Relaxed structures: P63mc AlN(10-10) on P-3m1 CaZn2As2(10-11)

4 cells of AlN(10-10) on 2 of CaZn2As2(10-11), with [2-423] along [2-1-1-3]; the film is strained by +4.8% and +0.1% in the plane and −1.5% along its normal. The learned potential PET-MAD placed the film on the substrate, for up to three pairs of terminations. DFT then relaxed up to 6 Å on each side of the interface, with the rest of the substrate held and the rest of the film rigid, and the same atoms of each slab alone.

The interface (56 Al, 28 As, 14 Ca, 56 N and 28 Zn atoms), relaxed in r2SCAN+rVV10:
182
Lattice="2.0668 7.8292 0 -8.2672 0 0 0 0 51.84" pbc="T T F"
Zn -4.137 2.436 6.537
Zn -0.004 2.436 6.537
As -6.205 3.704 6.656
As -2.072 3.704 6.656
Ca -4.142 5.819 6.979
Ca -0.009 5.819 6.979
As -4.142 0.099 7.102
As -0.009 0.099 7.102
Zn -6.207 1.232 8.006
Zn -2.074 1.232 8.006
Zn -6.2 4.061 9.158
Zn -2.067 4.061 9.158
As -4.136 5.314 9.887
As -0.003 5.314 9.887
Ca -6.205 7.471 10.127
Ca -2.071 7.471 10.127
As -6.203 1.788 10.41
As -2.07 1.788 10.41
Zn -4.134 3.026 11.073
Zn 0 3.026 11.073
Zn -4.134 5.731 12.366
Zn 0 5.731 12.366
As -6.2 6.963 13.074
As -2.067 6.963 13.074
Ca -6.2 1.282 13.312
Ca -2.067 1.282 13.312
As -4.134 3.43 13.549
As 0 3.43 13.549
Zn -6.2 4.662 14.257
Zn -2.067 4.662 14.257
Zn -6.2 7.367 15.55
Zn -2.067 7.367 15.55
As -6.2 0.77 16.258
As -2.067 0.77 16.258
Ca -4.134 2.919 16.495
Ca 0 2.919 16.495
As -6.2 5.067 16.733
As -2.067 5.067 16.733
Zn -4.134 6.299 17.441
Zn 0 6.299 17.441
Zn -6.2 1.175 18.734
Zn -2.067 1.175 18.734
As -4.134 2.407 19.442
As 0 2.407 19.442
Ca -6.2 4.556 19.679
Ca -2.067 4.556 19.679
As -4.134 6.704 19.916
As 0 6.704 19.916
Zn -4.134 0.107 20.624
Zn 0 0.107 20.624
Zn -4.134 2.812 21.917
Zn 0 2.812 21.917
As -2.073 3.98 22.634
As -6.208 4.078 22.627
Ca 0.011 6.226 22.797
Ca -4.146 6.164 22.87
As 0.074 0.468 23.09
As -4.186 0.557 23.113
Zn -1.991 1.596 23.753
Zn -6.282 1.848 23.879
Zn -2.045 4.669 24.95
Zn -6.304 4.539 25.13
As -0.079 6.021 25.662
Ca -4.278 0.196 25.979
As -4.054 5.454 26.105
As -1.714 1.931 26.186
As -6.226 2.393 26.417
Ca -5.979 7.563 26.459
Zn -0.468 4.003 26.855
Zn -3.75 3.047 26.973
Al -1.758 1.221 28.742
Al -4.775 5.102 28.72
N -5.951 6.525 28.713
Al -7.289 2.997 28.791
N -0.244 4.419 28.804
N -5.409 0.579 28.873
N -2.947 2.642 28.886
Al -2.246 7.018 29.059
N -0.033 1.572 29.532
Al 0.69 5.96 29.468
N -0.505 7.483 29.515
Al -7.095 0.08 29.57
Al -4.545 2.069 29.618
N -5.677 3.603 29.556
Al -1.925 4.016 29.602
N -3.113 5.499 29.603
Al -2.945 0.128 31.382
N -4.157 1.6 31.426
Al -0.38 2.073 31.359
N -1.567 3.562 31.411
Al -6.074 4.056 31.361
N 0.998 5.539 31.351
Al -3.507 5.981 31.41
N -4.687 7.475 31.407
N -1.31 0.635 32.206
Al -5.81 1.088 32.228
N -6.997 2.594 32.192
Al -3.223 3.046 32.227
N -4.424 4.539 32.217
Al -0.629 5.005 32.215
N -1.829 6.506 32.194
Al -6.333 6.959 32.215
N -5.451 0.634 34.026
Al -1.676 1.094 34.009
N -2.868 2.591 34.026
Al -7.36 3.051 34.009
N -0.284 4.548 34.026
Al -4.777 5.008 34.009
N -5.968 6.505 34.026
Al -2.193 6.966 34.009
Al -7.101 0.115 34.871
N -0.027 1.612 34.854
Al -4.518 2.073 34.871
N -5.71 3.569 34.854
Al -1.934 4.03 34.871
N -3.127 5.526 34.854
Al 0.649 5.987 34.871
N -0.543 7.484 34.854
Al -2.968 0.115 36.654
N -4.159 1.612 36.671
Al -0.385 2.072 36.654
N -1.576 3.57 36.671
Al -6.068 4.03 36.654
N 1.008 5.527 36.671
Al -3.485 5.987 36.654
N -4.676 7.484 36.671
N -1.318 0.633 37.499
Al -5.809 1.094 37.517
N -7.002 2.59 37.499
Al -3.226 3.051 37.517
N -4.419 4.548 37.499
Al -0.642 5.009 37.517
N -1.835 6.505 37.499
Al -6.326 6.966 37.517
N -5.451 0.634 39.317
Al -1.676 1.094 39.3
N -2.868 2.591 39.317
Al -7.36 3.051 39.3
N -0.284 4.548 39.317
Al -4.777 5.008 39.3
N -5.968 6.505 39.317
Al -2.193 6.966 39.3
N -0.027 1.612 40.145
N -5.71 3.569 40.145
N -3.127 5.526 40.145
N -0.543 7.484 40.145
Al -7.101 0.115 40.162
Al -4.518 2.073 40.162
Al -1.934 4.03 40.162
Al 0.649 5.987 40.162
Al -2.956 0.102 41.952
N -4.154 1.605 41.969
Al -0.373 2.059 41.952
N -1.571 3.562 41.969
Al -6.057 4.017 41.952
N 1.013 5.519 41.969
Al -3.473 5.974 41.952
N -4.671 7.477 41.969
N -1.315 0.63 42.773
Al -5.814 1.101 42.762
N -6.999 2.587 42.773
Al -3.231 3.059 42.762
N -4.415 4.545 42.773
Al -0.647 5.016 42.762
N -1.832 6.502 42.773
Al -6.331 6.973 42.762
N -5.434 0.604 44.624
N -2.85 2.561 44.624
N -0.267 4.518 44.624
N -5.95 6.476 44.624
Al -1.651 1.064 44.654
Al -7.334 3.021 44.654
Al -4.751 4.978 44.654
Al -2.167 6.936 44.654
Al -7.167 0.201 45.183
Al -4.583 2.158 45.183
Al -2 4.115 45.183
Al 0.583 6.073 45.183
N -0.002 1.58 45.341
N -5.686 3.538 45.341
N -3.103 5.495 45.341
N -0.519 7.452 45.341

The strained slab of P63mc AlN(10-10) alone (56 Al and 56 N atoms), relaxed in r2SCAN+rVV10:
112
Lattice="2.0668 7.8292 0 -8.2672 0 0 0 0 30.24" pbc="T T F"
N -5.425 0.589 6.863
N -2.841 2.546 6.862
N -0.258 4.503 6.862
N -5.941 6.461 6.862
Al -1.741 1.166 7.024
Al -7.425 3.123 7.024
Al -4.842 5.08 7.024
Al -2.258 7.038 7.024
Al -7.071 0.071 7.547
Al -4.487 2.029 7.546
Al -1.904 3.986 7.547
Al 0.68 5.943 7.547
N -0.006 1.568 7.589
N -5.689 3.525 7.589
N -3.106 5.483 7.589
N -0.522 7.44 7.589
Al -2.97 0.109 9.438
N -4.153 1.595 9.432
Al -0.386 2.066 9.438
N -1.569 3.552 9.432
Al -6.07 4.024 9.438
N 1.014 5.51 9.432
Al -3.486 5.981 9.438
N -4.669 7.467 9.432
N -1.31 0.613 10.236
Al -5.795 1.068 10.247
N -6.994 2.57 10.236
Al -3.211 3.026 10.247
N -4.411 4.527 10.236
Al -0.628 4.983 10.247
N -1.827 6.485 10.236
Al -6.311 6.94 10.247
Al -1.671 1.08 12.044
Al -7.355 3.037 12.044
Al -4.771 4.994 12.044
Al -2.188 6.952 12.044
N -5.446 0.62 12.061
N -2.862 2.577 12.061
N -0.279 4.534 12.061
N -5.963 6.491 12.061
Al -7.096 0.101 12.907
N -0.021 1.597 12.889
Al -4.512 2.059 12.907
N -5.705 3.555 12.889
Al -1.929 4.016 12.907
N -3.122 5.512 12.889
Al 0.655 5.973 12.907
N -0.538 7.469 12.889
Al -2.963 0.101 14.69
N -4.154 1.598 14.707
Al -0.379 2.058 14.69
N -1.571 3.555 14.707
Al -6.063 4.016 14.69
N 1.013 5.513 14.707
Al -3.48 5.973 14.69
N -4.671 7.47 14.707
N -1.313 0.619 15.535
N -6.997 2.576 15.535
N -4.413 4.534 15.535
N -1.83 6.491 15.535
Al -5.804 1.08 15.552
Al -3.221 3.037 15.552
Al -0.637 4.995 15.552
Al -6.321 6.952 15.552
Al -1.671 1.08 17.335
Al -7.355 3.037 17.335
Al -4.771 4.994 17.335
Al -2.188 6.952 17.335
N -5.446 0.62 17.352
N -2.862 2.577 17.352
N -0.279 4.534 17.352
N -5.963 6.491 17.352
Al -7.096 0.101 18.197
N -0.021 1.597 18.18
Al -4.512 2.059 18.197
N -5.705 3.555 18.18
Al -1.929 4.016 18.197
N -3.122 5.512 18.18
Al 0.655 5.973 18.197
N -0.538 7.469 18.18
Al -2.951 0.088 19.988
N -4.149 1.591 20.005
Al -0.368 2.045 19.988
N -1.565 3.548 20.005
Al -6.051 4.003 19.988
N 1.018 5.505 20.005
Al -3.468 5.96 19.988
N -4.666 7.462 20.005
N -1.31 0.616 20.809
Al -5.809 1.087 20.797
N -6.994 2.573 20.809
Al -3.226 3.045 20.797
N -4.41 4.531 20.809
Al -0.642 5.002 20.797
N -1.827 6.488 20.809
Al -6.326 6.959 20.797
N -5.428 0.59 22.659
Al -1.645 1.05 22.69
N -2.845 2.547 22.659
Al -7.329 3.007 22.69
N -0.262 4.504 22.659
Al -4.746 4.964 22.69
N -5.945 6.461 22.659
Al -2.162 6.922 22.69
Al -7.162 0.187 23.218
Al -4.578 2.144 23.218
Al -1.995 4.101 23.218
Al 0.589 6.059 23.218
N 0.003 1.566 23.376
N -5.681 3.524 23.376
N -3.097 5.481 23.376
N -0.514 7.438 23.376
